Relaxed structures from a DFT study of an adlayer of atomic P on Rh(111)

They can include metastable forms and reference structures, such as a clean host or a free molecule. Learned potentials proposed many of the starting structures, and made any amorphous part.

A slab (P8Rh64), relaxed in rev-vdW-DF2 with the first 32 atoms held:
72
Lattice="10.7803 0 0 -5.3901 9.336 0 0 0 22.5" pbc="T T F"
Rh 0 1.556 6
Rh 2.695 1.556 6
Rh 5.39 1.556 6
Rh 8.085 1.556 6
Rh -1.347 3.89 6
Rh 1.347 3.89 6
Rh 4.043 3.89 6
Rh 6.738 3.89 6
Rh -2.695 6.224 6
Rh 0 6.224 6
Rh 2.695 6.224 6
Rh 5.39 6.224 6
Rh -4.043 8.558 6
Rh -1.348 8.558 6
Rh 1.348 8.558 6
Rh 4.043 8.558 6
Rh 1.347 0.778 8.2
Rh 4.043 0.778 8.2
Rh 6.738 0.778 8.2
Rh 9.433 0.778 8.2
Rh 0 3.112 8.2
Rh 2.695 3.112 8.2
Rh 5.39 3.112 8.2
Rh 8.085 3.112 8.2
Rh -1.347 5.446 8.2
Rh 1.347 5.446 8.2
Rh 4.043 5.446 8.2
Rh 6.738 5.446 8.2
Rh -2.695 7.78 8.2
Rh 0 7.78 8.2
Rh 2.695 7.78 8.2
Rh 5.39 7.78 8.2
Rh -0.003 4.666 10.346
Rh 2.693 9.335 10.346
Rh 1.354 2.324 10.371
Rh 4.051 2.339 10.377
Rh 6.733 2.346 10.382
Rh 9.421 2.339 10.355
Rh -2.69 4.673 10.358
Rh 2.687 4.668 10.356
Rh 5.386 4.675 10.392
Rh -1.346 7.003 10.365
Rh 1.344 7.002 10.37
Rh 4.043 7.008 10.362
Rh 6.733 7.004 10.373
Rh -5.384 9.331 10.394
Rh -2.688 9.331 10.402
Rh 0.006 9.322 10.371
Rh 2.67 1.549 12.591
Rh 8.074 1.535 12.605
Rh -1.362 3.902 12.591
Rh 1.301 3.884 12.56
Rh 6.733 3.895 12.602
Rh -2.713 6.178 12.645
Rh 0.003 6.187 12.561
Rh 1.362 8.569 12.589
Rh 3.999 8.592 12.565
Rh -0.011 1.561 12.737
Rh 5.38 1.583 12.694
Rh 4.021 3.875 12.722
Rh 2.639 6.222 12.674
Rh 5.355 6.232 12.688
Rh -1.337 8.551 12.733
Rh -4.042 8.574 12.752
P 1.457 0.884 14.346
P 9.267 2.422 14.275
P 5.497 3.199 14.33
P 2.485 4.576 14.302
P -1.228 6.818 14.303
P 3.914 7.205 14.294
P 0.158 9.323 14.32
P 6.738 6.925 14.364

A slab (P10Rh64), relaxed in rev-vdW-DF2 with the first 32 atoms held:
74
Lattice="10.7803 0 0 -5.3901 9.336 0 0 0 22.5" pbc="T T F"
Rh 0 1.556 6
Rh 2.695 1.556 6
Rh 5.39 1.556 6
Rh 8.085 1.556 6
Rh -1.347 3.89 6
Rh 1.347 3.89 6
Rh 4.043 3.89 6
Rh 6.738 3.89 6
Rh -2.695 6.224 6
Rh 0 6.224 6
Rh 2.695 6.224 6
Rh 5.39 6.224 6
Rh -4.043 8.558 6
Rh -1.348 8.558 6
Rh 1.348 8.558 6
Rh 4.043 8.558 6
Rh 1.347 0.778 8.2
Rh 4.043 0.778 8.2
Rh 6.738 0.778 8.2
Rh 9.433 0.778 8.2
Rh 0 3.112 8.2
Rh 2.695 3.112 8.2
Rh 5.39 3.112 8.2
Rh 8.085 3.112 8.2
Rh -1.347 5.446 8.2
Rh 1.347 5.446 8.2
Rh 4.043 5.446 8.2
Rh 6.738 5.446 8.2
Rh -2.695 7.78 8.2
Rh 0 7.78 8.2
Rh 2.695 7.78 8.2
Rh 5.39 7.78 8.2
Rh 2.688 0 10.384
Rh 1.346 2.332 10.38
Rh 4.054 2.341 10.365
Rh 6.737 2.336 10.379
Rh 9.43 2.333 10.361
Rh -2.682 4.676 10.358
Rh -0.003 4.67 10.353
Rh 2.691 4.676 10.356
Rh 5.391 4.67 10.379
Rh -1.352 7.001 10.355
Rh 1.347 7.001 10.405
Rh 4.037 7.003 10.362
Rh 6.735 7.001 10.358
Rh 0.001 9.329 10.356
Rh 2.689 9.334 10.361
Rh 5.386 9.334 10.408
Rh 2.678 1.548 12.58
Rh 8.062 1.56 12.641
Rh -1.398 3.894 12.622
Rh 1.337 3.859 12.612
Rh 6.74 3.894 12.587
Rh -2.716 6.176 12.635
Rh 0.007 6.232 12.632
Rh 5.382 6.203 12.636
Rh -1.374 8.567 12.608
Rh 4.037 8.561 12.632
Rh 5.374 1.583 12.682
Rh 4.054 3.86 12.689
Rh 2.665 6.205 12.672
Rh 1.317 8.537 12.683
Rh 0.007 1.551 12.763
Rh -4.039 8.563 12.756
P 5.529 3.19 14.327
P -0.01 4.665 14.332
P -1.345 7.01 14.336
P 4.022 7.009 14.347
P 5.292 0.023 14.353
P 1.501 0.863 14.354
P 9.356 2.38 14.369
P 2.663 4.582 14.351
P 6.727 6.914 14.369
P 2.689 9.324 14.352

A slab (P10Rh64), relaxed in rev-vdW-DF2 with the first 32 atoms held:
74
Lattice="10.7803 0 0 -5.3901 9.336 0 0 0 22.5" pbc="T T F"
Rh 0 1.556 6
Rh 2.695 1.556 6
Rh 5.39 1.556 6
Rh 8.085 1.556 6
Rh -1.347 3.89 6
Rh 1.347 3.89 6
Rh 4.043 3.89 6
Rh 6.738 3.89 6
Rh -2.695 6.224 6
Rh 0 6.224 6
Rh 2.695 6.224 6
Rh 5.39 6.224 6
Rh -4.043 8.558 6
Rh -1.348 8.558 6
Rh 1.348 8.558 6
Rh 4.043 8.558 6
Rh 1.347 0.778 8.2
Rh 4.043 0.778 8.2
Rh 6.738 0.778 8.2
Rh 9.433 0.778 8.2
Rh 0 3.112 8.2
Rh 2.695 3.112 8.2
Rh 5.39 3.112 8.2
Rh 8.085 3.112 8.2
Rh -1.347 5.446 8.2
Rh 1.347 5.446 8.2
Rh 4.043 5.446 8.2
Rh 6.738 5.446 8.2
Rh -2.695 7.78 8.2
Rh 0 7.78 8.2
Rh 2.695 7.78 8.2
Rh 5.39 7.78 8.2
Rh 1.339 2.318 10.34
Rh 4.056 2.345 10.366
Rh 6.751 2.337 10.389
Rh 9.422 2.334 10.35
Rh -2.695 4.672 10.352
Rh 0 4.657 10.361
Rh 2.685 4.678 10.353
Rh 5.394 4.677 10.388
Rh -1.357 6.999 10.366
Rh 1.347 7.005 10.402
Rh 4.046 7.012 10.368
Rh 6.733 7 10.358
Rh -2.708 9.335 10.376
Rh -0.001 9.329 10.385
Rh 2.698 9.334 10.369
Rh 5.376 9.33 10.402
Rh 1.376 3.88 12.538
Rh 0.025 1.576 12.634
Rh 2.692 1.59 12.644
Rh 8.085 1.571 12.624
Rh -1.32 3.917 12.61
Rh 4.041 3.882 12.6
Rh -2.662 6.248 12.605
Rh 5.402 6.217 12.647
Rh 5.398 1.585 12.681
Rh 6.739 3.896 12.712
Rh 0.014 6.199 12.678
Rh 2.699 6.174 12.704
Rh -4.026 8.59 12.688
Rh -1.333 8.56 12.671
Rh 1.327 8.554 12.735
Rh 4.04 8.559 12.706
P -1.311 2.365 14.324
P 5.274 3.231 14.344
P -2.639 4.715 14.346
P 1.363 5.214 14.32
P -3.997 7.02 14.342
P 8.058 0.074 14.37
P 1.327 0.832 14.358
P 4.025 0.823 14.375
P 4.059 6.937 14.366
P -0.043 7.721 14.383

A slab (P10Rh64), relaxed in rev-vdW-DF2 with the first 32 atoms held:
74
Lattice="10.7803 0 0 -5.3901 9.336 0 0 0 22.5" pbc="T T F"
Rh 0 1.556 6
Rh 2.695 1.556 6
Rh 5.39 1.556 6
Rh 8.085 1.556 6
Rh -1.347 3.89 6
Rh 1.347 3.89 6
Rh 4.043 3.89 6
Rh 6.738 3.89 6
Rh -2.695 6.224 6
Rh 0 6.224 6
Rh 2.695 6.224 6
Rh 5.39 6.224 6
Rh -4.043 8.558 6
Rh -1.348 8.558 6
Rh 1.348 8.558 6
Rh 4.043 8.558 6
Rh 1.347 0.778 8.2
Rh 4.043 0.778 8.2
Rh 6.738 0.778 8.2
Rh 9.433 0.778 8.2
Rh 0 3.112 8.2
Rh 2.695 3.112 8.2
Rh 5.39 3.112 8.2
Rh 8.085 3.112 8.2
Rh -1.347 5.446 8.2
Rh 1.347 5.446 8.2
Rh 4.043 5.446 8.2
Rh 6.738 5.446 8.2
Rh -2.695 7.78 8.2
Rh 0 7.78 8.2
Rh 2.695 7.78 8.2
Rh 5.39 7.78 8.2
Rh -0.015 4.672 10.343
Rh 8.08 0.001 10.37
Rh 1.354 2.325 10.356
Rh 4.059 2.349 10.364
Rh 6.741 2.337 10.399
Rh 9.423 2.333 10.355
Rh -2.699 4.675 10.367
Rh 2.682 4.674 10.351
Rh 5.389 4.678 10.397
Rh -1.349 6.995 10.366
Rh 1.348 7.012 10.381
Rh 4.042 7.002 10.361
Rh 6.738 6.998 10.376
Rh -2.697 9.335 10.375
Rh 0.002 9.332 10.356
Rh 5.382 9.334 10.401
Rh 1.307 3.89 12.541
Rh 2.688 1.562 12.557
Rh -1.315 3.907 12.587
Rh 0.026 6.195 12.563
Rh 5.378 6.218 12.637
Rh -1.356 8.571 12.608
Rh 0.036 1.569 12.703
Rh 5.366 1.577 12.685
Rh 8.086 1.575 12.668
Rh 4.008 3.879 12.703
Rh 6.71 3.875 12.692
Rh 2.657 6.215 12.666
Rh 1.328 8.539 12.678
Rh -4.035 8.597 12.706
Rh 4.046 8.569 12.651
Rh -2.693 6.231 12.784
P 1.515 0.891 14.329
P 2.471 4.571 14.302
P -1.049 7.002 14.334
P 5.314 0.008 14.369
P 8.08 0.009 14.361
P -1.308 2.388 14.363
P 5.34 3.128 14.372
P 8.107 4.5 14.387
P 4.003 6.993 14.356
P 6.609 7.085 14.395

A slab (P10Rh64), relaxed in rev-vdW-DF2 with the first 32 atoms held:
74
Lattice="10.7803 0 0 -5.3901 9.336 0 0 0 22.5" pbc="T T F"
Rh 0 1.556 6
Rh 2.695 1.556 6
Rh 5.39 1.556 6
Rh 8.085 1.556 6
Rh -1.347 3.89 6
Rh 1.347 3.89 6
Rh 4.043 3.89 6
Rh 6.738 3.89 6
Rh -2.695 6.224 6
Rh 0 6.224 6
Rh 2.695 6.224 6
Rh 5.39 6.224 6
Rh -4.043 8.558 6
Rh -1.348 8.558 6
Rh 1.348 8.558 6
Rh 4.043 8.558 6
Rh 1.347 0.778 8.2
Rh 4.043 0.778 8.2
Rh 6.738 0.778 8.2
Rh 9.433 0.778 8.2
Rh 0 3.112 8.2
Rh 2.695 3.112 8.2
Rh 5.39 3.112 8.2
Rh 8.085 3.112 8.2
Rh -1.347 5.446 8.2
Rh 1.347 5.446 8.2
Rh 4.043 5.446 8.2
Rh 6.738 5.446 8.2
Rh -2.695 7.78 8.2
Rh 0 7.78 8.2
Rh 2.695 7.78 8.2
Rh 5.39 7.78 8.2
Rh 2.695 0.01 10.35
Rh 10.766 0.001 10.372
Rh 1.342 2.334 10.361
Rh 4.041 2.339 10.368
Rh 6.727 2.325 10.374
Rh 9.432 2.332 10.353
Rh -2.698 4.672 10.365
Rh 0.001 4.663 10.402
Rh 2.702 4.666 10.408
Rh 5.399 4.672 10.383
Rh -1.349 7 10.365
Rh 1.357 7.005 10.385
Rh 4.048 7.004 10.372
Rh 6.723 7.014 10.363
Rh -0.006 9.335 10.355
Rh 2.693 9.333 10.353
Rh -4.031 8.608 12.545
Rh 2.691 1.517 12.636
Rh 8.056 1.569 12.596
Rh 6.757 3.857 12.567
Rh -2.672 6.24 12.639
Rh -1.38 8.547 12.555
Rh 1.334 8.527 12.648
Rh 4.069 8.575 12.628
Rh -0.018 1.532 12.651
Rh 5.412 1.535 12.692
Rh -1.369 3.91 12.692
Rh 4.049 3.882 12.661
Rh 0.011 6.22 12.708
Rh 2.698 6.218 12.681
Rh 1.359 3.877 12.757
Rh 5.434 6.225 12.83
P 8.076 0.024 14.34
P 9.353 2.327 14.345
P -3.823 7.305 14.323
P -0.141 9.16 14.306
P 1.345 2.216 14.367
P 4.045 2.315 14.372
P 5.563 4.438 14.351
P -1.418 5.468 14.371
P 1.398 5.455 14.393
P 3.951 7.095 14.399

A slab (P12Rh64), relaxed in rev-vdW-DF2 with the first 32 atoms held:
76
Lattice="10.7803 0 0 -5.3901 9.336 0 0 0 22.5" pbc="T T F"
Rh 0 1.556 6
Rh 2.695 1.556 6
Rh 5.39 1.556 6
Rh 8.085 1.556 6
Rh -1.347 3.89 6
Rh 1.347 3.89 6
Rh 4.043 3.89 6
Rh 6.738 3.89 6
Rh -2.695 6.224 6
Rh 0 6.224 6
Rh 2.695 6.224 6
Rh 5.39 6.224 6
Rh -4.043 8.558 6
Rh -1.348 8.558 6
Rh 1.348 8.558 6
Rh 4.043 8.558 6
Rh 1.347 0.778 8.2
Rh 4.043 0.778 8.2
Rh 6.738 0.778 8.2
Rh 9.433 0.778 8.2
Rh 0 3.112 8.2
Rh 2.695 3.112 8.2
Rh 5.39 3.112 8.2
Rh 8.085 3.112 8.2
Rh -1.347 5.446 8.2
Rh 1.347 5.446 8.2
Rh 4.043 5.446 8.2
Rh 6.738 5.446 8.2
Rh -2.695 7.78 8.2
Rh 0 7.78 8.2
Rh 2.695 7.78 8.2
Rh 5.39 7.78 8.2
Rh 0 4.67 10.345
Rh -1.352 7.009 10.346
Rh 6.732 6.995 10.348
Rh 0.005 0.005 10.378
Rh 2.692 0.004 10.385
Rh 5.389 0.011 10.38
Rh 8.076 0.006 10.353
Rh 1.345 2.337 10.384
Rh 4.052 2.343 10.389
Rh 6.725 2.333 10.375
Rh 9.424 2.337 10.354
Rh 2.699 4.668 10.376
Rh 5.378 4.664 10.376
Rh 8.079 4.665 10.369
Rh 1.346 7.005 10.389
Rh 4.036 6.998 10.355
Rh 8.096 1.526 12.636
Rh -1.365 3.904 12.603
Rh 1.334 3.856 12.604
Rh 6.792 3.92 12.616
Rh -2.691 6.195 12.607
Rh 0.018 6.23 12.621
Rh 5.375 6.254 12.633
Rh -1.375 8.557 12.603
Rh 4.067 8.575 12.557
Rh 2.671 1.537 12.659
Rh 0 1.554 12.723
Rh 2.657 6.231 12.67
Rh 1.341 8.51 12.674
Rh -4.036 8.555 12.71
Rh 5.397 1.553 12.824
Rh 4.048 3.898 12.806
P 1.345 0.768 14.378
P 3.874 2.257 14.448
P -1.349 2.457 14.41
P 6.913 2.513 14.437
P -0.004 4.674 14.362
P 2.495 4.726 14.412
P 5.633 4.743 14.436
P -3.941 6.94 14.41
P -1.338 6.995 14.362
P 3.905 7.135 14.397
P -0.038 9.123 14.413
P 2.744 9.159 14.4

A slab (P12Rh64), relaxed in rev-vdW-DF2 with the first 32 atoms held:
76
Lattice="10.7803 0 0 -5.3901 9.336 0 0 0 22.5" pbc="T T F"
Rh 0 1.556 6
Rh 2.695 1.556 6
Rh 5.39 1.556 6
Rh 8.085 1.556 6
Rh -1.347 3.89 6
Rh 1.347 3.89 6
Rh 4.043 3.89 6
Rh 6.738 3.89 6
Rh -2.695 6.224 6
Rh 0 6.224 6
Rh 2.695 6.224 6
Rh 5.39 6.224 6
Rh -4.043 8.558 6
Rh -1.348 8.558 6
Rh 1.348 8.558 6
Rh 4.043 8.558 6
Rh 1.347 0.778 8.2
Rh 4.043 0.778 8.2
Rh 6.738 0.778 8.2
Rh 9.433 0.778 8.2
Rh 0 3.112 8.2
Rh 2.695 3.112 8.2
Rh 5.39 3.112 8.2
Rh 8.085 3.112 8.2
Rh -1.347 5.446 8.2
Rh 1.347 5.446 8.2
Rh 4.043 5.446 8.2
Rh 6.738 5.446 8.2
Rh -2.695 7.78 8.2
Rh 0 7.78 8.2
Rh 2.695 7.78 8.2
Rh 5.39 7.78 8.2
Rh 4.055 2.327 10.341
Rh 6.742 2.332 10.348
Rh -2.691 4.665 10.348
Rh 5.403 4.661 10.342
Rh -4.03 6.995 10.341
Rh -1.343 7 10.348
Rh -2.682 9.329 10.341
Rh 0.004 9.333 10.348
Rh -0.001 0.001 10.396
Rh 8.081 0.003 10.403
Rh 1.346 2.334 10.396
Rh 9.428 2.337 10.404
Rh -0.004 4.671 10.403
Rh 2.694 4.669 10.396
Rh 1.343 7.004 10.404
Rh 4.042 7.003 10.396
Rh 2.713 1.545 12.598
Rh 5.359 1.574 12.579
Rh 4.061 3.88 12.597
Rh 6.707 3.908 12.582
Rh -2.727 6.242 12.579
Rh 5.408 6.213 12.598
Rh -4.024 8.547 12.596
Rh -1.378 8.576 12.582
Rh 8.068 1.565 12.699
Rh -1.365 3.9 12.699
Rh -0.018 6.234 12.7
Rh 1.331 8.569 12.699
Rh 0.017 1.546 12.832
Rh 1.365 3.88 12.83
Rh 2.712 6.214 12.833
Rh 4.061 8.547 12.827
P 5.297 0.056 14.328
P 6.643 2.387 14.328
P 7.991 4.724 14.328
P -1.444 7.056 14.328
P 1.561 0.653 14.381
P 2.909 2.989 14.38
P 4.258 5.322 14.381
P 5.604 7.658 14.38
P 9.266 0.871 14.491
P -0.165 3.208 14.491
P 1.181 5.539 14.491
P 2.532 7.88 14.491

A slab (P12Rh64), relaxed in rev-vdW-DF2 with the first 32 atoms held:
76
Lattice="10.7803 0 0 -5.3901 9.336 0 0 0 22.5" pbc="T T F"
Rh 0 1.556 6
Rh 2.695 1.556 6
Rh 5.39 1.556 6
Rh 8.085 1.556 6
Rh -1.347 3.89 6
Rh 1.347 3.89 6
Rh 4.043 3.89 6
Rh 6.738 3.89 6
Rh -2.695 6.224 6
Rh 0 6.224 6
Rh 2.695 6.224 6
Rh 5.39 6.224 6
Rh -4.043 8.558 6
Rh -1.348 8.558 6
Rh 1.348 8.558 6
Rh 4.043 8.558 6
Rh 1.347 0.778 8.2
Rh 4.043 0.778 8.2
Rh 6.738 0.778 8.2
Rh 9.433 0.778 8.2
Rh 0 3.112 8.2
Rh 2.695 3.112 8.2
Rh 5.39 3.112 8.2
Rh 8.085 3.112 8.2
Rh -1.347 5.446 8.2
Rh 1.347 5.446 8.2
Rh 4.043 5.446 8.2
Rh 6.738 5.446 8.2
Rh -2.695 7.78 8.2
Rh 0 7.78 8.2
Rh 2.695 7.78 8.2
Rh 5.39 7.78 8.2
Rh 4.04 7.006 10.34
Rh 6.733 7.002 10.34
Rh 0.001 0.007 10.365
Rh 2.7 0.007 10.351
Rh 5.391 0.007 10.384
Rh 8.078 0.007 10.351
Rh 1.343 2.335 10.357
Rh 4.042 2.329 10.385
Rh 6.729 2.329 10.386
Rh 9.427 2.332 10.356
Rh -0.006 4.667 10.395
Rh 2.693 4.668 10.394
Rh 5.386 4.666 10.353
Rh 8.083 4.666 10.387
Rh -1.354 7.008 10.377
Rh 1.35 7.009 10.377
Rh 0 1.531 12.628
Rh 4.037 3.894 12.636
Rh 6.758 3.901 12.625
Rh 5.389 6.211 12.619
Rh -1.36 8.512 12.631
Rh 1.362 8.51 12.635
Rh -4.081 8.563 12.561
Rh 4.086 8.57 12.565
Rh 2.697 1.546 12.664
Rh 8.087 1.548 12.657
Rh -1.346 3.898 12.712
Rh 1.358 3.893 12.711
Rh -2.691 6.224 12.681
Rh 0.007 6.216 12.687
Rh 2.693 6.22 12.675
Rh 5.394 1.517 12.871
P -1.31 2.323 14.397
P 1.302 2.326 14.395
P 5.4 4.576 14.42
P -1.382 5.462 14.38
P 1.392 5.455 14.382
P -4.029 7.091 14.376
P 4.013 7.096 14.376
P 0 9.039 14.388
P -2.778 9.208 14.362
P 2.783 9.213 14.369
P 3.997 2.515 14.482
P 6.778 2.529 14.481

A slab (P12Rh64), relaxed in rev-vdW-DF2 with the first 32 atoms held:
76
Lattice="10.7803 0 0 -5.3901 9.336 0 0 0 22.5" pbc="T T F"
Rh 0 1.556 6
Rh 2.695 1.556 6
Rh 5.39 1.556 6
Rh 8.085 1.556 6
Rh -1.347 3.89 6
Rh 1.347 3.89 6
Rh 4.043 3.89 6
Rh 6.738 3.89 6
Rh -2.695 6.224 6
Rh 0 6.224 6
Rh 2.695 6.224 6
Rh 5.39 6.224 6
Rh -4.043 8.558 6
Rh -1.348 8.558 6
Rh 1.348 8.558 6
Rh 4.043 8.558 6
Rh 1.347 0.778 8.2
Rh 4.043 0.778 8.2
Rh 6.738 0.778 8.2
Rh 9.433 0.778 8.2
Rh 0 3.112 8.2
Rh 2.695 3.112 8.2
Rh 5.39 3.112 8.2
Rh 8.085 3.112 8.2
Rh -1.347 5.446 8.2
Rh 1.347 5.446 8.2
Rh 4.043 5.446 8.2
Rh 6.738 5.446 8.2
Rh -2.695 7.78 8.2
Rh 0 7.78 8.2
Rh 2.695 7.78 8.2
Rh 5.39 7.78 8.2
Rh -4.043 7.013 10.347
Rh 0.011 0.008 10.368
Rh 2.69 0.005 10.378
Rh 5.381 0.018 10.365
Rh 8.086 0.012 10.368
Rh 1.343 2.324 10.375
Rh 4.034 2.321 10.374
Rh 6.725 2.339 10.368
Rh 9.433 2.331 10.365
Rh -2.692 4.669 10.363
Rh -0.007 4.666 10.382
Rh 2.692 4.663 10.391
Rh 5.383 4.664 10.354
Rh -1.348 7.015 10.36
Rh 1.352 7.007 10.377
Rh 4.042 7.006 10.387
Rh 6.748 3.904 12.549
Rh 8.089 1.537 12.612
Rh 4.057 3.884 12.625
Rh -2.674 6.19 12.635
Rh -0.008 6.212 12.616
Rh 5.404 6.179 12.621
Rh -1.332 8.499 12.597
Rh 1.356 8.531 12.606
Rh 4.027 8.556 12.621
Rh 2.709 1.524 12.711
Rh 0.005 1.568 12.697
Rh -1.354 3.884 12.731
Rh 1.358 3.904 12.676
Rh -4.065 8.51 12.697
Rh 5.425 1.538 12.845
Rh 2.719 6.22 12.867
P 9.301 2.308 14.437
P 1.403 2.441 14.427
P 3.978 2.49 14.449
P 6.88 2.6 14.356
P 4.258 5.324 14.392
P 1.182 5.381 14.427
P -1.346 5.469 14.383
P 6.759 6.824 14.362
P 2.686 8.002 14.387
P 0.012 9.096 14.379
P -2.606 9.189 14.401
P 5.253 9.303 14.404

A slab (P14Rh64), relaxed in rev-vdW-DF2 with the first 32 atoms held:
78
Lattice="10.7803 0 0 -5.3901 9.336 0 0 0 22.5" pbc="T T F"
Rh 0 1.556 6
Rh 2.695 1.556 6
Rh 5.39 1.556 6
Rh 8.085 1.556 6
Rh -1.347 3.89 6
Rh 1.347 3.89 6
Rh 4.043 3.89 6
Rh 6.738 3.89 6
Rh -2.695 6.224 6
Rh 0 6.224 6
Rh 2.695 6.224 6
Rh 5.39 6.224 6
Rh -4.043 8.558 6
Rh -1.348 8.558 6
Rh 1.348 8.558 6
Rh 4.043 8.558 6
Rh 1.347 0.778 8.2
Rh 4.043 0.778 8.2
Rh 6.738 0.778 8.2
Rh 9.433 0.778 8.2
Rh 0 3.112 8.2
Rh 2.695 3.112 8.2
Rh 5.39 3.112 8.2
Rh 8.085 3.112 8.2
Rh -1.347 5.446 8.2
Rh 1.347 5.446 8.2
Rh 4.043 5.446 8.2
Rh 6.738 5.446 8.2
Rh -2.695 7.78 8.2
Rh 0 7.78 8.2
Rh 2.695 7.78 8.2
Rh 5.39 7.78 8.2
Rh 2.693 9.334 10.344
Rh 5.385 0.009 10.379
Rh 1.353 2.33 10.366
Rh 4.044 2.34 10.369
Rh 6.728 2.337 10.353
Rh 9.428 2.337 10.361
Rh -0.006 4.673 10.383
Rh 2.698 4.662 10.37
Rh 5.381 4.671 10.373
Rh 8.08 4.667 10.374
Rh -4.037 7 10.382
Rh -1.354 7.009 10.377
Rh 1.338 7.001 10.367
Rh 4.046 7.006 10.363
Rh -2.696 9.333 10.367
Rh 5.39 9.328 10.366
Rh -0.009 1.602 12.592
Rh 2.685 1.568 12.614
Rh 8.092 1.567 12.582
Rh 6.766 3.889 12.624
Rh 0.025 6.215 12.647
Rh 2.647 6.216 12.579
Rh 1.329 8.536 12.618
Rh 5.395 1.545 12.681
Rh -1.369 3.855 12.652
Rh 1.31 3.884 12.659
Rh -2.677 6.205 12.676
Rh 5.37 6.231 12.682
Rh -1.312 8.532 12.688
Rh -4.033 8.566 12.727
Rh 4.029 8.579 12.657
Rh 4.023 3.891 12.791
P 2.797 0.046 14.4
P 7.953 0.049 14.398
P -0.028 0.18 14.393
P 4.038 2.212 14.41
P 6.877 2.357 14.397
P 5.552 4.65 14.43
P 2.435 4.837 14.441
P -3.968 6.895 14.422
P 3.88 6.98 14.375
P -1.488 5.501 14.549
P 0.682 2.664 14.583
P 0.077 8.57 14.587
P -1.449 3.334 14.95
P 0.47 6.372 14.968

A slab (P14Rh64), relaxed in rev-vdW-DF2 with the first 32 atoms held:
78
Lattice="10.7803 0 0 -5.3901 9.336 0 0 0 22.5" pbc="T T F"
Rh 0 1.556 6
Rh 2.695 1.556 6
Rh 5.39 1.556 6
Rh 8.085 1.556 6
Rh -1.347 3.89 6
Rh 1.347 3.89 6
Rh 4.043 3.89 6
Rh 6.738 3.89 6
Rh -2.695 6.224 6
Rh 0 6.224 6
Rh 2.695 6.224 6
Rh 5.39 6.224 6
Rh -4.043 8.558 6
Rh -1.348 8.558 6
Rh 1.348 8.558 6
Rh 4.043 8.558 6
Rh 1.347 0.778 8.2
Rh 4.043 0.778 8.2
Rh 6.738 0.778 8.2
Rh 9.433 0.778 8.2
Rh 0 3.112 8.2
Rh 2.695 3.112 8.2
Rh 5.39 3.112 8.2
Rh 8.085 3.112 8.2
Rh -1.347 5.446 8.2
Rh 1.347 5.446 8.2
Rh 4.043 5.446 8.2
Rh 6.738 5.446 8.2
Rh -2.695 7.78 8.2
Rh 0 7.78 8.2
Rh 2.695 7.78 8.2
Rh 5.39 7.78 8.2
Rh 5.397 4.679 10.34
Rh 5.385 0.001 10.356
Rh 8.098 0.001 10.357
Rh 10.773 0.004 10.376
Rh -1.351 2.343 10.363
Rh 1.348 2.333 10.386
Rh 4.037 2.33 10.38
Rh 6.731 2.334 10.381
Rh -2.693 4.676 10.375
Rh -0.013 4.678 10.377
Rh 2.69 4.681 10.363
Rh -4.034 6.992 10.372
Rh -1.355 6.993 10.4
Rh 1.343 6.99 10.37
Rh 4.042 7.005 10.364
Rh -2.692 9.331 10.381
Rh 8.069 1.546 12.644
Rh 5.423 1.577 12.628
Rh 1.379 3.896 12.614
Rh 4.04 3.892 12.591
Rh 6.717 3.857 12.604
Rh 5.343 6.246 12.618
Rh 2.723 6.262 12.606
Rh 4.027 8.534 12.647
Rh -4.054 8.594 12.614
Rh -1.314 8.585 12.636
Rh 1.358 8.569 12.579
Rh -0.008 1.543 12.665
Rh -1.338 3.897 12.683
Rh 2.72 1.563 12.823
Rh 0.025 6.246 12.768
Rh -2.731 6.257 12.816
P 5.339 4.64 14.323
P 1.226 0.68 14.422
P 9.41 2.254 14.368
P 2.722 3.309 14.367
P 7.939 4.547 14.408
P 0.127 4.586 14.375
P 6.475 7.155 14.381
P 7.344 0.333 14.524
P 3.808 0.397 14.638
P -1.322 7.233 14.569
P 0.974 7.516 14.615
P 2.874 6.417 14.935
P 3.931 8.409 14.947
P 5.587 1.704 14.957

A slab (P14Rh64), relaxed in rev-vdW-DF2 with the first 32 atoms held:
78
Lattice="10.7803 0 0 -5.3901 9.336 0 0 0 22.5" pbc="T T F"
Rh 0 1.556 6
Rh 2.695 1.556 6
Rh 5.39 1.556 6
Rh 8.085 1.556 6
Rh -1.347 3.89 6
Rh 1.347 3.89 6
Rh 4.043 3.89 6
Rh 6.738 3.89 6
Rh -2.695 6.224 6
Rh 0 6.224 6
Rh 2.695 6.224 6
Rh 5.39 6.224 6
Rh -4.043 8.558 6
Rh -1.348 8.558 6
Rh 1.348 8.558 6
Rh 4.043 8.558 6
Rh 1.347 0.778 8.2
Rh 4.043 0.778 8.2
Rh 6.738 0.778 8.2
Rh 9.433 0.778 8.2
Rh 0 3.112 8.2
Rh 2.695 3.112 8.2
Rh 5.39 3.112 8.2
Rh 8.085 3.112 8.2
Rh -1.347 5.446 8.2
Rh 1.347 5.446 8.2
Rh 4.043 5.446 8.2
Rh 6.738 5.446 8.2
Rh -2.695 7.78 8.2
Rh 0 7.78 8.2
Rh 2.695 7.78 8.2
Rh 5.39 7.78 8.2
Rh 2.68 4.675 10.349
Rh 10.775 0.002 10.405
Rh -1.345 2.333 10.367
Rh 1.336 2.329 10.372
Rh 4.03 2.33 10.367
Rh 6.737 2.334 10.367
Rh -2.688 4.679 10.352
Rh -0.004 4.667 10.36
Rh 5.387 4.678 10.367
Rh -4.045 7.016 10.374
Rh -1.358 7.008 10.363
Rh 1.345 7.005 10.357
Rh 4.042 7.015 10.368
Rh -2.709 9.332 10.376
Rh -0.007 9.325 10.352
Rh 2.698 9.335 10.366
Rh 2.733 1.57 12.623
Rh 5.405 1.572 12.625
Rh 8.068 1.564 12.608
Rh -1.338 3.884 12.642
Rh 4.072 3.876 12.627
Rh 6.734 3.872 12.631
Rh 2.703 6.216 12.638
Rh 5.394 6.184 12.616
Rh 1.358 8.554 12.635
Rh 1.373 3.888 12.66
Rh -2.691 6.209 12.666
Rh 0.006 6.219 12.652
Rh -1.329 8.565 12.67
Rh 0.009 1.56 12.778
Rh -4.027 8.546 12.792
Rh 4.044 8.545 12.787
P 5.394 3.106 14.332
P 5.472 0.14 14.439
P 2.853 4.643 14.433
P 7.999 4.559 14.438
P -0.002 0.008 14.548
P 2.787 0.141 14.456
P 7.995 0.171 14.469
P 1.51 2.334 14.451
P 9.246 2.325 14.464
P 0.006 4.701 14.468
P 4.127 6.822 14.463
P 6.651 6.843 14.457
P -1.299 6.985 14.479
P 1.296 6.99 14.473
